Relaxed structures: amorphous As24Sb23Ge11.5Te26.1S15.4

A learned potential made each cell by melting and quenching, and set its density. DFT then relaxed only the atoms.

A cell of the glass (As19Ge9S12Sb19Te21), relaxed in r2SCAN-D3:
80
Lattice="13.4327 0 0 0 13.4327 0 0 0 13.4327" pbc="T T T"
Sb 12.702 10.29 0.057
S 3.007 12.411 0.233
Ge 3.19 10.264 0.363
S 9.794 12.913 0.905
Sb 13.063 4.442 1.027
Te 0.544 7.193 1.109
As 1.982 3.105 1.328
Te 9.409 3.278 1.506
Te 5.31 5.863 1.5
As 9.209 5.931 1.837
S 11.118 9.633 1.8
S 5.782 10.432 2.265
Sb 2.362 13.351 2.465
As 3.793 9.36 2.57
Ge 10.612 11.69 2.579
As 7.719 9.16 2.689
Te 5.082 1.019 2.876
Sb 3.2 4.883 3.021
As 12.432 1.71 3.298
Ge 7.181 5.775 3.278
Sb 8.592 1.821 3.737
Sb 12.755 12.549 3.837
As 2.695 11.111 3.946
Te 8.544 11.256 4.129
Te 12.975 5.856 4.22
Ge 10.718 7.489 4.245
S 7.175 7.812 4.386
As 4.456 2.973 4.51
Te 1.212 2.33 4.661
Sb 5.138 11.924 4.824
As 10.917 2.115 5.157
Sb 6.99 3.884 5.191
Sb 2.601 7.969 5.723
As 3.701 5.519 6.079
Te 9.584 5.834 6.085
Te 11.594 9.374 6.062
Sb 11.948 4.359 6.376
Te 4.96 9.361 6.467
Sb 11.176 13.244 6.607
S 5.797 5.949 6.684
Te 0.893 11.936 6.915
S 4.496 13.234 6.922
Sb 1.605 1.188 7.416
Te 8.48 0.6 7.462
Sb 7.46 11.441 7.767
Sb 12.464 7.621 8.06
Sb 3.45 11.381 8.227
Te 1.915 8.224 8.448
As 8.212 8.091 8.515
S 1.476 4.006 8.746
Te 12.522 1.506 8.783
Te 5.395 3.164 8.766
Sb 3.426 5.481 8.765
As 9.534 10.161 8.861
As 9.105 4.349 9.058
As 9.956 6.632 9.468
As 6.894 5.018 9.938
S 12.58 9.19 10.006
Te 2.566 0.187 10.163
Sb 6.084 8.256 10.159
Te 5.951 11.245 10.173
As 5.021 1.098 10.517
Ge 1.001 2.689 10.709
As 10.372 12.752 10.716
As 9.104 10.691 11.238
Te 8.395 0.874 11.475
Sb 9.733 3.338 11.555
Te 13.013 4.782 11.567
Ge 11.04 9.21 11.673
Sb 1.321 7.167 11.826
As 10.402 6.818 11.899
S 3.156 9.388 11.872
Te 3.712 5.655 11.974
As 7.286 4.25 12.259
Ge 2.792 3.258 12.442
S 4.709 2.044 12.528
S 6.788 8.169 12.561
Ge 8.207 6.446 12.939
Ge 11.522 12.714 12.903
Te 13.174 1.232 13.155

A cell of the glass (As20Ge9S13Sb18Te21), relaxed in r2SCAN-D3:
81
Lattice="13.4728 0 0 0 13.4728 0 0 0 13.4728" pbc="T T T"
Sb 9.874 8.574 0.241
Te 2.641 6.679 0.396
Ge 4.879 12.695 0.849
As 10.216 1.072 0.953
Te 0.227 2.875 1.091
Te 6.678 6.98 1.387
Te 11.886 6.972 1.624
Sb 11.071 3.521 1.819
As 2.79 0.125 1.925
Te 4.34 3.775 2.047
Te 1.5 10.081 2.08
Sb 9.195 11.088 2.372
Ge 6.569 11.903 2.513
As 12.654 12.771 2.691
As 2.662 7.76 2.755
Sb 6.771 4.727 3.125
Sb 12.399 10.168 3.356
Ge 6.73 8.483 3.528
S 5.309 10.247 3.489
As 3.719 1.752 3.59
As 0.859 6.343 3.683
S 6.81 0.286 3.769
As 2.623 11.888 3.77
Sb 10.317 13.301 3.876
As 8.613 9.627 4.531
As 1.686 2.737 4.679
Te 10.167 7.568 4.695
As 0.646 13.069 4.689
As 2.66 5 4.827
Te 5.872 6.566 5.172
Te 9.811 4.064 5.601
Sb 5.168 13.363 5.618
As 0.406 7.718 5.691
As 13.191 11.056 5.784
Te 2.831 8.767 5.894
As 10.921 11.925 6.147
As 9.402 1.557 6.44
S 5.264 2.098 6.613
As 11.658 0.658 7.039
As 1.683 5.981 7
Sb 7.296 4.591 7.12
Sb 2.772 2.36 7.164
Te 7.262 12.308 7.304
Sb 9.209 8.1 7.501
Te 2.195 13.151 7.639
Te 0.106 4.098 7.987
S 11.456 7.332 8.185
As 2.293 9.861 8.213
Te 4.405 5.105 8.533
Sb 10.899 4.984 8.678
S 8.19 6.14 8.8
Te 8.645 2.404 8.924
Te 5.013 9.84 9.037
Te 9.516 10.485 9.339
Ge 6.976 0.338 9.386
Sb 11.178 13.407 9.62
Te 1.625 7.84 9.712
Ge 4.264 7.461 9.862
S 13.049 11.896 10.017
As 4.826 1.01 10.436
Ge 1.779 2.225 10.501
Ge 2.936 12.491 10.504
Sb 11.865 9.75 10.665
Te 12.376 2.225 10.929
Sb 4.969 3.825 11.029
Ge 10.984 5.527 11.405
S 9.999 7.602 11.445
Te 7.837 12.507 11.537
S 13.218 5.663 11.632
S 5.611 7.092 11.62
Sb 6.514 9.415 11.74
S 2.734 3.947 11.88
S 2.116 0.495 12.085
Sb 9.171 2.273 12.299
Ge 5.982 0.582 12.6
Te 4.121 10.689 12.845
Sb 0.166 7.641 12.981
S 11.259 10.518 12.985
As 9.702 4.66 13.307
Sb 12.665 0.544 13.357
S 6.935 2.442 13.409

A cell of the glass (As19Ge10S12Sb19Te21), relaxed in r2SCAN-D3:
81
Lattice="13.4801 0 0 0 13.4801 0 0 0 13.4801" pbc="T T T"
S 10.584 9.034 0.116
S 6.477 0.752 0.269
Sb 13.446 8.01 0.324
Sb 2.885 12.602 0.36
As 9.663 2.636 0.701
S 10.281 12.545 0.717
Te 0.435 11.437 0.995
Te 2.742 7.21 1.066
As 11.906 1.748 1.223
As 9.593 6.224 1.191
Te 5.047 10.65 1.217
Ge 8.913 10.241 1.255
Sb 8.435 0.498 1.677
Ge 12.727 4.004 1.697
Te 7.62 7.801 1.944
S 1.35 3.597 2.328
As 9.193 4.183 2.593
S 13.064 7.737 2.736
Ge 3.616 9.07 2.802
Ge 11.036 6.847 3.1
Te 4.763 4.73 3.235
As 5.233 12.413 3.242
Te 10.635 10.563 3.348
Sb 2.052 5.634 3.47
Sb 2.614 12.964 3.55
As 11.386 4.466 3.709
Sb 5.61 8.026 4.363
Sb 1.816 10.361 4.392
Sb 10.28 0.209 4.591
S 12.782 0.188 4.648
As 9.877 8.439 4.639
Te 6.934 1.348 5.025
Te 6.258 10.771 4.998
Sb 3.979 2.649 5.116
Sb 8.813 3.388 5.823
S 2.081 4.244 5.964
Sb 6.584 5.316 6.063
As 12.832 10.887 6.118
Te 13.047 6.6 6.185
Sb 12.155 1.887 6.302
As 11.582 8.77 6.414
S 9.471 12.513 6.562
Te 3.819 7.651 6.683
Sb 3.355 10.627 6.92
Te 3.189 0.264 7.24
Ge 1.156 2.601 7.253
As 4.955 3.684 7.37
Ge 6.456 1.75 7.647
Ge 11.304 12 7.789
As 9.574 9.07 8.061
Te 0.838 10.218 8.221
S 12.297 0.498 8.317
S 7.256 6.173 8.304
Te 8.833 2.43 8.471
Sb 0.78 6.616 8.741
Ge 5.597 7.64 8.682
As 5.332 13.34 8.742
Sb 10.252 6.585 9.005
Te 6.833 9.911 9.084
Te 0.274 3.917 9.374
As 10.827 10.199 9.872
S 12.372 7.385 10.107
Te 9.386 12.386 10.437
Sb 4.283 3.702 10.464
As 1.04 12.515 10.512
Te 4.023 7.131 10.644
As 4.747 1.014 10.806
As 6.878 4.209 11.03
S 9.139 6.712 11.165
Te 3.133 11.106 11.181
Sb 7.245 1.562 11.539
Ge 9.514 8.889 11.608
Sb 7.126 10.028 11.914
As 13.019 11.124 11.948
Te 1.31 1.262 12.116
As 12.201 1.757 12.239
Ge 11.297 12.894 12.187
Sb 5.704 7.637 12.908
Te 12.558 5.411 13.025
Te 4.051 3.879 13.347
As 6.412 4.967 13.3

A cell of the glass (As20Ge9S12Sb18Te21), relaxed in r2SCAN-D3:
80
Lattice="13.4217 0 0 0 13.4217 0 0 0 13.4217" pbc="T T T"
Sb 0.588 6.378 0.344
Te 7.097 2.437 0.598
Sb 4.867 12.755 0.885
Te 10.555 11.361 0.97
As 7.93 12.18 1.077
Te 11.407 4.042 1.236
Te 6.835 5.809 1.187
Ge 7.312 8.447 1.222
Sb 4.352 2.163 1.274
As 13.156 12.228 1.281
Te 2.41 11.583 1.593
S 1.276 2.391 2.024
Te 2.801 5.753 2.118
Te 13.255 8.427 2.101
S 5.369 9.105 2.182
As 10.781 1.943 2.674
As 10.822 6.123 2.7
Sb 8.082 0.644 2.973
Sb 13.22 0.77 3.121
Te 9.014 9.13 3.086
Ge 8.468 5.639 3.222
Ge 2.292 8.256 3.257
As 5.404 7.564 3.886
Ge 3.581 10.745 3.939
Sb 1.877 3.831 4.065
Te 5.71 12.591 4.08
S 8.097 3.808 4.425
Te 4.63 3.253 4.462
Te 10.217 12.654 4.482
As 11.819 5.155 4.725
As 7.783 7.483 4.686
Sb 10.328 2.991 5.14
As 1.298 7.732 5.548
S 2.085 11.379 5.671
Sb 8.274 11.237 5.87
Te 5.235 9.007 6.103
Sb 4.253 0.746 6.193
S 6.748 1.502 6.376
Te 2.777 5.871 6.624
Te 10.648 6.539 6.596
Ge 2.688 9.434 6.644
Te 13.416 2.771 6.903
Sb 11.952 11.764 7.191
S 10.057 10.277 7.359
Sb 6.061 3.68 7.664
As 12.793 7.229 7.921
Ge 0.637 5.095 7.984
Sb 7.624 13.161 7.961
Te 5.035 12.18 8.197
As 3.747 2.657 8.266
Te 10.851 0.489 8.798
As 13.297 1.365 9.119
As 2.899 9.637 9.14
S 13.016 10.689 9.155
Ge 1.552 11.93 9.487
As 5.238 8.878 9.575
Sb 10.617 4.48 9.798
As 4.268 6.565 9.909
As 1.949 7.513 10.012
Te 7.171 2.79 10.133
S 1.253 4.542 10.067
S 10.281 8.674 10.062
Ge 4.666 1.923 10.44
Sb 11.976 6.922 10.468
S 7.582 6.266 10.701
Sb 12.809 3.176 11.063
Te 4.749 12.809 11.396
Ge 8.799 7.936 11.52
Sb 11.081 12.201 11.58
S 1.387 11.377 11.763
As 5.07 9.334 12.055
Sb 8.996 4.769 12.182
Sb 7.834 0.248 12.256
Te 3.398 3.22 12.254
As 4.424 6.902 12.385
As 2.24 8.072 12.446
As 0.12 13.113 12.381
Te 10.467 1.372 12.527
As 7.474 9.711 12.541
S 10.04 6.924 13.085

A cell of the glass (As19Ge9S13Sb19Te21), relaxed in r2SCAN-D3:
81
Lattice="13.4837 0 0 0 13.4837 0 0 0 13.4837" pbc="T T T"
Te 5.772 6.485 0.114
As 6.478 9.682 0.213
Te 1.906 11.473 0.342
Sb 8.424 6.454 0.821
Sb 3.913 13.473 0.898
Te 4.872 3.054 1.043
Sb 7.919 11.767 1.329
Sb 10.799 1.398 2.148
As 1.422 1.531 2.275
S 12.226 12.954 2.279
Sb 12.994 3.343 2.359
S 5.706 12.476 2.364
As 2.277 6.789 2.482
Sb 6.935 1.702 2.702
S 8.159 3.96 2.835
Ge 3.281 2.903 3.133
S 7.505 7.919 3.149
S 3.621 8.526 3.149
Sb 11.302 5.902 3.227
Sb 13.35 7.955 3.34
Te 1.756 11.324 3.686
Ge 0.314 -0.001 3.799
Te 10.661 10.394 4.059
As 2.625 5.032 4.243
Ge 5.441 7.783 4.283
As 9.382 1.183 4.495
Te 5.001 1.902 4.856
As 4.981 5.46 4.889
Sb 9.257 7.233 4.876
As 8.274 10.893 5.017
Sb 12.638 3.994 5.129
Sb 7.896 4.6 5.178
As 10.102 3.171 5.751
S 5.098 11.241 5.806
Te 12.98 0.741 6.089
Sb 0.216 7.145 6.119
Ge 1.074 10.798 6.191
Ge 9.017 12.918 6.203
Ge 12.077 10.291 6.269
Ge 5.802 9.186 6.377
S 1.932 8.778 6.715
Sb 2.891 0.479 6.942
As 8.247 9.282 6.947
As 3.849 5.897 7.056
S 11.783 8.257 7.182
Te 7.303 0.752 7.601
Te 10.926 12.081 7.927
Sb 5.12 12.402 8.037
As 10.038 2.789 8.203
As 4.925 4.002 8.163
As 4.573 8.003 8.182
Te 1.707 11.934 8.508
Te 2.562 2.862 8.616
As 8.242 4.528 8.607
Te 11.781 4.687 8.784
Te 8.845 10.668 9.211
Te 6.656 7.444 9.602
As 9.806 6.147 9.715
Te 1.341 6.364 9.736
S 13.242 1.39 9.789
S 4.876 0.744 10.425
As 1.924 8.852 10.493
S 13.341 9.785 10.611
As 7.412 3.554 10.735
Sb 5.224 5.165 10.75
Sb 11.115 0.925 10.776
Ge 3.646 2.563 11.159
Te 5.665 10.691 11.409
Sb 1.003 13.21 11.446
As 9.118 4.951 11.871
Ge 5.532 13.129 12.262
Sb 0.902 5.6 12.441
S 2.05 1.719 12.53
Te 11.025 3.286 12.502
S 12.274 13.105 12.521
As 8.298 8.479 12.556
Te 10.071 10.447 12.7
Te 11.888 6.816 12.931
Te 7.939 0.413 12.969
Te 2.302 7.984 13.024
Sb 12.773 9.516 13.016

A cell of the glass (As19Ge9S12Sb19Te21), relaxed in r2SCAN-D3:
80
Lattice="13.4327 0 0 0 13.4327 0 0 0 13.4327" pbc="T T T"
As 4.224 3.649 0.127
Te 0.426 3.831 0.349
As 6.713 3.902 0.359
S 2.575 10.035 0.714
Te 5.837 13.311 0.692
Sb 10.485 7.203 1.105
Te 9.846 2.4 1.234
Ge 3.379 7.989 1.21
S 8.111 7.673 1.379
Sb 12.761 12.248 2.088
Sb 6.895 2.014 2.233
Sb 1.192 6.482 2.249
As 10.732 10.496 2.284
As 2.283 0.768 2.392
Ge 10.258 4.783 2.447
Te 3.93 2.821 2.612
Sb 8.864 12.397 2.572
S 4.875 8.587 2.78
Sb 4.003 12.173 3
S 0.063 8.491 3.065
Sb 11.724 1.317 3.179
Sb 5.297 6.377 3.718
Te 12.516 4.637 3.951
Te 7.298 10.497 3.957
S 8.702 5.055 4.101
Sb 9.701 7.36 4.332
Te 2.578 5.893 4.618
As 9.942 0.061 4.721
S 5.146 0.167 4.663
Ge 13.146 11.913 4.725
As 8.365 1.843 5.333
Te 2.119 11.194 5.348
Sb 0.089 8.192 5.541
As 11.632 6.255 5.829
Te 11.427 10.209 5.754
Ge 6.439 12.116 5.774
Te 12.858 0.703 6.14
Te 5.809 7.271 6.349
Sb 2.238 0.739 6.396
Sb 8.358 8.51 6.635
Sb 10.046 3.163 6.908
As 1.386 3.398 7.192
Te 4.956 10.485 7.206
As 7.912 13.405 7.329
Ge 7.898 4.834 7.467
Ge 0.919 5.922 7.819
Te 5.802 1.171 8.323
Sb 3.775 4.2 8.401
Te 9.514 6.732 8.449
S 2.958 6.487 8.756
S 9.932 1.584 8.853
Ge 4.473 12.428 8.882
Te 1.962 13.124 9.001
As 8.192 11.354 9.083
Sb 10.777 12.002 9.316
As 0.605 2.575 9.393
S 11.254 9.574 9.838
Te 6.639 4.827 9.98
Te 12.86 4.957 9.982
As 5.529 8.829 10.42
As 2.672 3.179 10.64
As 7.94 8.813 10.876
Sb 10.094 2.618 11.084
Te 5.002 11.331 11.269
As 7.694 12.377 11.282
Sb 7.188 2.497 11.515
Ge 1.572 5.271 11.712
Sb 1.87 9.499 11.864
Ge 12.063 9.67 11.872
S 0.166 11.314 11.911
Te 10.38 13.254 11.979
S 10.19 6.308 12.244
Te 4.432 7.209 12.291
As 4.207 1.453 12.376
S 13.388 7.924 12.354
Sb 7.713 6.612 12.492
Te 0.184 1.348 12.602
As 7.891 10.323 12.826
As 10.294 10.593 13.267
As 2.36 0.183 13.427
